Relaxed structures: Fm-3m NaF(100) on F-43m YNiBi(100)

4 cells of NaF(100) on 2 of YNiBi(100), with [01-1] along [001]; the film is strained by +0.0% and +0.0% in the plane and +0.2% along its normal. The learned potential PET-MAD placed the film on the substrate, for up to three pairs of terminations. DFT then relaxed up to 6 Å on each side of the interface, with the rest of the substrate held and the rest of the film rigid, and the same atoms of each slab alone.

The interface (14 Bi, 32 F, 32 Na, 14 Ni and 14 Y atoms), relaxed in r2SCAN+rVV10:
106
Lattice="4.5449 4.5449 0 -4.5449 4.5449 0 0 0 53.76" pbc="T T F"
Ni -2.271 4.554 6.978
Bi 2.27 2.324 8.061
Bi 2.271 6.78 8.064
Y 0.021 4.552 8.205
Y 4.52 4.551 8.205
Ni 0.002 2.277 9.75
Ni 0.002 6.823 9.751
Y -2.274 2.275 11.335
Y -2.272 6.816 11.334
Bi -0.002 0.004 11.372
Bi -0.001 4.547 11.372
Ni -2.273 4.545 12.957
Ni 2.272 4.545 12.957
Y 0 0 14.564
Bi -2.272 2.272 14.564
Bi 2.272 2.272 14.564
Y 0 4.545 14.564
Ni 0 2.272 16.171
Ni 0 6.817 16.171
Bi 0 0 17.778
Y -2.272 2.272 17.778
Y 2.272 2.272 17.778
Bi 0 4.545 17.778
Ni -2.273 4.545 19.385
Ni 2.272 4.545 19.385
Y 0 0 20.992
Bi -2.272 2.272 20.992
Bi 2.272 2.272 20.992
Y 0 4.545 20.992
Ni 0 2.272 22.599
Ni 0 6.817 22.599
Bi -0.002 4.538 24.212
Y -2.28 6.807 24.195
Y 2.278 6.807 24.195
Bi -0.002 9.079 24.215
Ni -2.277 4.529 25.786
Ni 2.271 4.529 25.786
Y -0.005 4.604 27.448
Bi -2.194 6.794 27.41
Bi 2.186 6.794 27.41
Y -0.005 8.983 27.46
Ni -0.003 2.254 28.197
F -0.014 4.519 29.931
F -0.014 8.929 29.979
Na -2.275 4.399 30.415
Na 2.245 4.398 30.413
Na -0.017 6.709 30.486
Na -0.018 2.096 30.762
F -2.284 6.672 30.899
F 2.25 6.671 30.899
F -0.017 2.112 33.023
F -2.288 4.385 32.982
Na -0.016 4.404 33.031
F 2.255 4.385 32.983
Na -2.274 6.657 33.043
F -0.017 6.658 33.001
Na 2.24 6.657 33.043
Na -0.016 8.911 33.029
Na -0.016 2.103 35.314
Na -2.288 4.375 35.301
F -0.016 4.377 35.306
Na 2.257 4.375 35.301
F -2.288 6.648 35.323
Na -0.016 6.648 35.312
F 2.255 6.648 35.323
F -0.016 8.919 35.305
F -0.016 2.101 37.603
F -2.288 4.373 37.603
Na -0.016 4.373 37.603
F 2.256 4.373 37.603
Na -2.288 6.646 37.603
F -0.016 6.646 37.603
Na 2.257 6.646 37.603
Na -0.016 8.918 37.603
Na -0.016 2.101 39.882
Na -2.288 4.373 39.882
F -0.016 4.373 39.882
Na 2.256 4.373 39.882
F -2.288 6.646 39.882
Na -0.016 6.646 39.882
F 2.257 6.646 39.882
F -0.016 8.918 39.882
F -0.016 2.101 42.16
F -2.288 4.373 42.16
Na -0.016 4.373 42.16
F 2.256 4.373 42.16
Na -2.288 6.646 42.16
F -0.016 6.646 42.16
Na 2.257 6.646 42.16
Na -0.016 8.918 42.16
F -0.01 4.377 44.449
F -2.282 6.649 44.449
F 2.263 6.649 44.449
F -0.01 8.922 44.449
Na -0.01 2.104 44.455
Na -2.283 4.377 44.455
Na 2.262 4.377 44.455
Na -0.01 6.649 44.455
Na -0.016 4.372 46.73
Na -2.289 6.644 46.73
Na 2.256 6.644 46.73
Na -0.016 8.917 46.73
F -0.015 2.1 46.765
F -2.288 4.373 46.765
F 2.257 4.373 46.765
F -0.015 6.645 46.765

The strained slab of Fm-3m NaF(100) alone (32 F and 32 Na atoms), relaxed in r2SCAN+rVV10:
64
Lattice="4.5449 4.5449 0 -4.5449 4.5449 0 0 0 30.24" pbc="T T F"
Na -0.01 2.065 7.122
Na -2.283 4.338 7.123
F -0.009 4.338 7.106
Na 2.263 4.339 7.123
F -2.283 6.609 7.107
Na -0.01 6.61 7.122
F 2.262 6.611 7.106
F -0.011 8.883 7.105
F -0.012 2.064 9.407
F -2.284 4.337 9.408
Na -0.011 4.335 9.403
F 2.261 4.337 9.407
Na -2.284 6.609 9.405
F -0.012 6.609 9.407
Na 2.26 6.609 9.405
Na -0.012 8.88 9.403
Na -0.01 2.067 11.698
Na -2.281 4.34 11.699
F -0.01 4.339 11.698
Na 2.263 4.34 11.699
F -2.282 6.612 11.698
Na -0.009 6.611 11.698
F 2.263 6.611 11.698
F -0.009 8.884 11.698
F -0.009 2.066 13.989
F -2.281 4.338 13.989
Na -0.009 4.338 13.989
F 2.264 4.338 13.989
Na -2.281 6.611 13.989
F -0.009 6.611 13.989
Na 2.264 6.611 13.989
Na -0.009 8.883 13.989
Na -0.009 2.066 16.268
Na -2.281 4.338 16.268
F -0.009 4.338 16.268
Na 2.264 4.338 16.268
F -2.281 6.611 16.268
Na -0.009 6.611 16.268
F 2.264 6.611 16.268
F -0.009 8.883 16.268
F -0.009 2.066 18.546
F -2.281 4.338 18.546
Na -0.009 4.338 18.546
F 2.264 4.338 18.546
Na -2.281 6.611 18.546
F -0.009 6.611 18.546
Na 2.264 6.611 18.546
Na -0.009 8.883 18.546
Na -0.003 2.07 20.841
Na -2.275 4.342 20.841
F -0.002 4.342 20.835
Na 2.269 4.342 20.841
F -2.275 6.615 20.835
Na -0.003 6.614 20.841
F 2.27 6.615 20.835
F -0.002 8.887 20.835
Na -0.009 4.337 23.116
Na -2.281 6.61 23.116
Na 2.264 6.61 23.116
Na -0.009 8.882 23.116
F -0.008 2.065 23.151
F -2.28 4.338 23.151
F 2.264 4.338 23.151
F -0.008 6.61 23.151
